Relaxed structures: Pnma SnS(100) on Pnma BaH2(001)

8 cells of SnS(100) on 5 of BaH2(001), with [010] along [1-10]; the film is strained by +2.8% and −3.4% in the plane and +0.4% along its normal. The learned potential PET-MAD placed the film on the substrate, for up to three pairs of terminations. DFT then relaxed up to 6 Å on each side of the interface, with the rest of the substrate held and the rest of the film rigid, and the same atoms of each slab alone.

The interface (50 Ba, 100 H, 64 S and 64 Sn atoms), relaxed in r2SCAN+rVV10:
278
Lattice="4.1273 6.7464 0 -16.5093 6.7464 0 0 0 53.76" pbc="T T F"
H -15.464 6.551 6.841
H -11.336 6.551 6.841
H -7.209 6.551 6.841
H -3.082 6.551 6.841
H 1.045 6.551 6.841
Ba -9.281 5.079 7.064
Ba -5.153 5.079 7.064
Ba -1.026 5.078 7.064
Ba 3.101 5.078 7.064
Ba -9.281 11.825 7.064
H -5.156 2.511 7.267
H -1.029 2.511 7.267
H -13.411 9.258 7.267
H -9.284 9.258 7.267
H -5.156 9.258 7.267
H -7.22 4.31 8.426
H -3.093 4.31 8.426
H 1.034 4.31 8.426
H -11.348 11.056 8.426
H -7.22 11.056 8.426
Ba -3.093 1.731 8.72
Ba 1.034 1.731 8.72
Ba -11.348 8.478 8.72
Ba -7.221 8.478 8.72
Ba -3.093 8.478 8.72
H -13.417 6.496 9.326
H -9.29 6.496 9.326
H -5.163 6.496 9.326
H -1.035 6.496 9.326
H 3.092 6.496 9.326
H -5.162 3.169 10.368
H -1.035 3.169 10.368
H -13.417 9.916 10.368
H -9.289 9.916 10.368
H -5.162 9.916 10.368
Ba -11.349 5.122 10.891
Ba -7.222 5.122 10.891
Ba -3.094 5.122 10.891
Ba 1.033 5.122 10.891
Ba -11.349 11.869 10.891
H -15.478 7.721 11.234
H -11.351 7.72 11.234
H -7.223 7.72 11.234
H -3.096 7.72 11.234
H 1.031 7.72 11.234
H -13.414 5.764 12.313
H -9.287 5.764 12.313
H -5.159 5.764 12.313
H -1.032 5.764 12.313
H 3.095 5.764 12.313
Ba -1.032 1.619 12.658
Ba -13.414 8.365 12.658
Ba -9.287 8.365 12.658
Ba -5.159 8.365 12.658
Ba -1.032 8.365 12.658
H -7.223 3.572 13.191
H -3.096 3.572 13.191
H 1.032 3.572 13.191
H -11.35 10.318 13.191
H -7.223 10.318 13.191
H -15.477 6.945 14.252
H -11.35 6.945 14.252
H -7.223 6.945 14.252
H -3.096 6.945 14.252
H 1.032 6.945 14.252
Ba -9.287 4.992 14.785
Ba -5.159 4.992 14.785
Ba -1.032 4.992 14.785
Ba -13.414 11.738 14.785
Ba -9.287 11.738 14.785
H -5.159 2.391 15.129
H -1.032 2.391 15.129
H -13.414 9.137 15.129
H -9.287 9.137 15.129
H -5.159 9.137 15.129
H -7.223 4.355 16.227
H -3.096 4.355 16.227
H 1.032 4.355 16.227
H -11.35 11.102 16.227
H -7.223 11.102 16.227
Ba -3.095 1.754 16.571
Ba 1.032 1.754 16.571
Ba -11.35 8.501 16.571
Ba -7.223 8.501 16.571
Ba -3.095 8.501 16.571
H -13.414 6.548 17.104
H -9.287 6.548 17.104
H -5.159 6.548 17.104
H -1.032 6.548 17.104
H 3.095 6.548 17.104
H -5.159 3.174 18.166
H -1.032 3.174 18.166
H -13.414 9.921 18.166
H -9.287 9.921 18.166
H -5.159 9.921 18.166
Ba -11.35 5.127 18.699
Ba -7.223 5.127 18.699
Ba -3.095 5.127 18.699
Ba 1.032 5.127 18.699
Ba -11.35 11.874 18.699
H -15.477 7.729 19.043
H -11.35 7.728 19.043
H -7.223 7.728 19.043
H -3.096 7.729 19.043
H 1.032 7.728 19.043
H -13.397 5.748 20.133
H 3.095 5.763 20.073
H -9.262 5.738 20.209
H -1.06 5.716 20.15
H -5.167 5.753 20.172
Ba -1.037 1.607 20.445
Ba -1.004 8.318 20.448
Ba -13.408 8.37 20.482
Ba -9.306 8.396 20.515
Ba -5.164 8.375 20.528
H -3.159 3.583 20.973
H -11.333 10.325 20.956
H 0.976 3.533 21.138
H -7.17 10.285 21.102
H -7.176 3.539 21.191
H 0.984 6.869 21.851
H -15.471 7.044 21.872
H -11.284 6.986 22.038
H -3.157 6.838 22.091
H -7.135 6.951 22.156
Ba -13.31 11.816 22.544
Ba -5.107 4.884 22.599
Ba -1.113 4.924 22.613
Ba -9.334 11.837 22.641
Ba -9.267 5.086 22.73
H -1.176 2.404 22.91
H -13.368 9.299 22.885
H -5.086 2.281 22.955
H -9.332 9.22 23.011
H -5.077 9.176 23.111
H 1.062 4.791 24.116
H -11.363 11.048 24.056
H -7.238 11.207 24.087
Ba 1.025 1.983 24.16
H -3.209 4.026 24.305
H 3.416 6.904 24.275
H -13.564 7.045 24.281
Ba 1.11 7.909 24.31
Ba -2.948 8.31 24.319
Ba -11.463 8.517 24.397
Ba -7.278 8.635 24.359
H -6.964 4.394 24.579
H -1.145 6.601 24.643
H -9.259 6.902 24.655
H -5.447 6.539 24.86
Sn -6.065 5.282 26.306
Sn -0.566 6.173 26.936
Sn -13.666 10.494 26.938
Sn -2.654 3.172 27.005
Sn -15.367 6.581 26.963
Sn -7.83 11.204 27.029
S -5.171 2.124 27.114
Sn -9.587 7.504 27.192
S 0.391 3.067 27.299
S -3.146 5.698 27.313
S 2.64 6.288 27.31
S -12.219 7.025 27.327
Sn -4.381 9.001 27.289
S -10.482 10.776 27.288
S -8.914 4.921 27.371
S -6.676 7.915 27.448
S -2.405 2.651 29.544
S -13.213 10.095 29.465
S -0.267 5.955 29.648
S -15.203 6.765 29.56
S -7.506 10.94 29.637
S -5.932 5.037 29.661
S -3.919 8.6 29.684
Sn -5.439 2.529 29.842
S -9.551 7.625 29.778
Sn 0.158 3.355 29.874
Sn 2.186 6.729 29.889
Sn -12.728 7.508 29.911
Sn -10.706 10.894 29.887
Sn -9.102 5.01 30.024
Sn -3.553 5.865 29.963
Sn -7.063 8.365 30.068
Sn 0.028 1.009 32.617
Sn -3.584 3.539 32.617
Sn 2.091 4.383 32.617
Sn -7.195 6.069 32.617
Sn -1.52 6.912 32.617
Sn -10.806 8.599 32.617
Sn -5.131 9.442 32.617
Sn -8.743 11.972 32.617
S -6.772 3.464 32.975
S -1.097 4.307 32.975
S -10.383 5.994 32.975
S -4.708 6.837 32.975
S 0.967 7.68 32.975
S -13.995 8.524 32.975
S -8.32 9.367 32.975
S -11.931 11.897 32.975
S -0.323 1.356 35.208
S -3.934 3.886 35.208
S 1.741 4.729 35.208
S -13.221 5.573 35.208
S -7.546 6.416 35.208
S -1.871 7.259 35.208
S -11.157 8.946 35.208
S -5.482 9.789 35.208
Sn -6.418 3.118 35.567
Sn -0.743 3.961 35.567
Sn -10.03 5.648 35.567
Sn -4.355 6.491 35.567
Sn 1.32 7.334 35.567
Sn -13.641 8.178 35.567
Sn -7.966 9.021 35.567
Sn -11.578 11.551 35.567
Sn -2.648 2.904 38.224
Sn -6.26 5.434 38.224
Sn -0.585 6.277 38.224
Sn -15.546 7.121 38.224
Sn -9.871 7.964 38.224
Sn -4.196 8.807 38.224
Sn -13.483 10.494 38.224
Sn -7.808 11.337 38.224
S -5.134 2.131 38.584
S 0.541 2.974 38.584
S -8.745 4.661 38.584
S -3.07 5.504 38.584
S 2.605 6.347 38.584
S -12.357 7.191 38.584
S -6.682 8.034 38.584
S -10.293 10.564 38.584
S -2.297 2.552 40.813
S -5.909 5.082 40.813
S -0.234 5.925 40.813
S -15.195 6.769 40.813
S -9.52 7.612 40.813
S -3.845 8.455 40.813
S -13.132 10.142 40.813
S -7.456 10.985 40.813
Sn -5.487 2.482 41.174
Sn 0.188 3.325 41.174
Sn -9.098 5.012 41.174
Sn -3.423 5.855 41.174
Sn 2.252 6.698 41.174
Sn -12.71 7.542 41.174
Sn -7.035 8.385 41.174
Sn -10.646 10.915 41.174
Sn 0 1.098 43.861
Sn -3.612 3.627 43.861
Sn 2.063 4.471 43.861
Sn -12.898 5.314 43.861
Sn -7.223 6.157 43.861
Sn -1.548 7.001 43.861
Sn -10.835 8.687 43.861
Sn -5.16 9.531 43.861
S -6.793 3.544 44.221
S -1.118 4.387 44.221
S -10.404 6.074 44.221
S -4.729 6.917 44.221
S 0.946 7.761 44.221
S -14.015 8.604 44.221
S -8.34 9.447 44.221
S -11.952 11.977 44.221
S -0.356 1.447 46.41
S -3.967 3.977 46.41
S 1.708 4.82 46.41
S -13.254 5.664 46.41
S -7.579 6.507 46.41
S -1.904 7.35 46.41
S -11.19 9.037 46.41
S -5.515 9.88 46.41
Sn -6.47 3.204 46.786
Sn -0.795 4.047 46.786
Sn -10.081 5.734 46.786
Sn -4.406 6.577 46.786
Sn 1.269 7.42 46.786
Sn -13.693 8.264 46.786
Sn -8.018 9.107 46.786
Sn -11.629 11.637 46.786

The strained slab of Pnma SnS(100) alone (64 S and 64 Sn atoms), relaxed in r2SCAN+rVV10:
128
Lattice="4.1273 6.7464 0 -16.5093 6.7464 0 0 0 33.6" pbc="T T F"
Sn -2.638 2.953 6.912
Sn -6.249 5.483 6.912
Sn -0.574 6.327 6.912
Sn -15.535 7.17 6.912
Sn -9.86 8.013 6.912
Sn -4.185 8.857 6.912
Sn -13.472 10.543 6.912
Sn -7.797 11.386 6.912
S -5.147 2.175 7.291
S 0.528 3.018 7.291
S -8.758 4.704 7.291
S -3.083 5.548 7.291
S 2.592 6.391 7.291
S -12.37 7.234 7.291
S -6.695 8.078 7.291
S -10.306 10.607 7.291
S -2.315 2.609 9.465
S -5.927 5.139 9.465
S -0.252 5.982 9.465
S -15.213 6.825 9.465
S -9.538 7.669 9.465
S -3.863 8.512 9.465
S -13.15 10.199 9.465
S -7.475 11.042 9.465
Sn -5.492 2.53 9.847
Sn 0.183 3.373 9.847
Sn -9.104 5.059 9.847
Sn -3.429 5.903 9.847
Sn 2.246 6.746 9.847
Sn -12.715 7.589 9.847
Sn -7.04 8.433 9.847
Sn -10.651 10.962 9.847
Sn 0 1.128 12.523
Sn -3.611 3.658 12.523
Sn 2.064 4.501 12.523
Sn -12.898 5.344 12.523
Sn -7.223 6.188 12.523
Sn -1.547 7.031 12.523
Sn -10.834 8.717 12.523
Sn -5.159 9.561 12.523
S -6.8 3.582 12.88
S -1.124 4.425 12.88
S -10.411 6.112 12.88
S -4.736 6.955 12.88
S 0.939 7.799 12.88
S -14.022 8.642 12.88
S -8.347 9.485 12.88
S -11.959 12.015 12.88
S -0.351 1.474 15.114
S -3.962 4.004 15.114
S 1.713 4.848 15.114
S -13.249 5.691 15.114
S -7.573 6.534 15.114
S -1.898 7.378 15.114
S -11.185 9.064 15.114
S -5.51 9.908 15.114
Sn -6.446 3.236 15.473
Sn -0.771 4.079 15.473
Sn -10.057 5.766 15.473
Sn -4.382 6.609 15.473
Sn 1.293 7.453 15.473
Sn -13.669 8.296 15.473
Sn -7.994 9.139 15.473
Sn -11.605 11.669 15.473
Sn -2.676 3.023 18.129
Sn -6.287 5.553 18.129
Sn -0.612 6.396 18.129
Sn -15.574 7.239 18.129
Sn -9.899 8.082 18.129
Sn -4.224 8.926 18.129
Sn -13.51 10.612 18.129
Sn -7.835 11.456 18.129
S -5.161 2.249 18.489
S 0.514 3.092 18.489
S -8.773 4.779 18.489
S -3.098 5.622 18.489
S 2.577 6.466 18.489
S -12.384 7.309 18.489
S -6.709 8.152 18.489
S -10.321 10.682 18.489
S -2.325 2.671 20.718
S -5.936 5.2 20.718
S -0.261 6.044 20.718
S -15.223 6.887 20.718
S -9.548 7.73 20.718
S -3.873 8.573 20.718
S -13.159 10.26 20.718
S -7.484 11.103 20.718
Sn -5.514 2.6 21.079
Sn 0.161 3.444 21.079
Sn -9.126 5.13 21.079
Sn -3.451 5.973 21.079
Sn 2.224 6.817 21.079
Sn -12.737 7.66 21.079
Sn -7.062 8.503 21.079
Sn -10.674 11.033 21.079
Sn -0.028 1.216 23.766
Sn -3.639 3.746 23.766
Sn 2.036 4.589 23.766
Sn -12.926 5.433 23.766
Sn -7.251 6.276 23.766
Sn -1.576 7.119 23.766
Sn -10.862 8.806 23.766
Sn -5.187 9.649 23.766
S -6.82 3.662 24.126
S -1.145 4.506 24.126
S -10.432 6.192 24.126
S -4.757 7.036 24.126
S 0.919 7.879 24.126
S -14.043 8.722 24.126
S -8.368 9.566 24.126
S -11.979 12.095 24.126
S -0.384 1.565 26.315
S -3.995 4.095 26.315
S 1.68 4.939 26.315
S -13.281 5.782 26.315
S -7.606 6.625 26.315
S -1.931 7.468 26.315
S -11.218 9.155 26.315
S -5.543 9.998 26.315
Sn -6.498 3.322 26.692
Sn -0.822 4.165 26.692
Sn -10.109 5.852 26.692
Sn -4.434 6.695 26.692
Sn 1.241 7.539 26.692
Sn -13.72 8.382 26.692
Sn -8.045 9.225 26.692
Sn -11.657 11.755 26.692
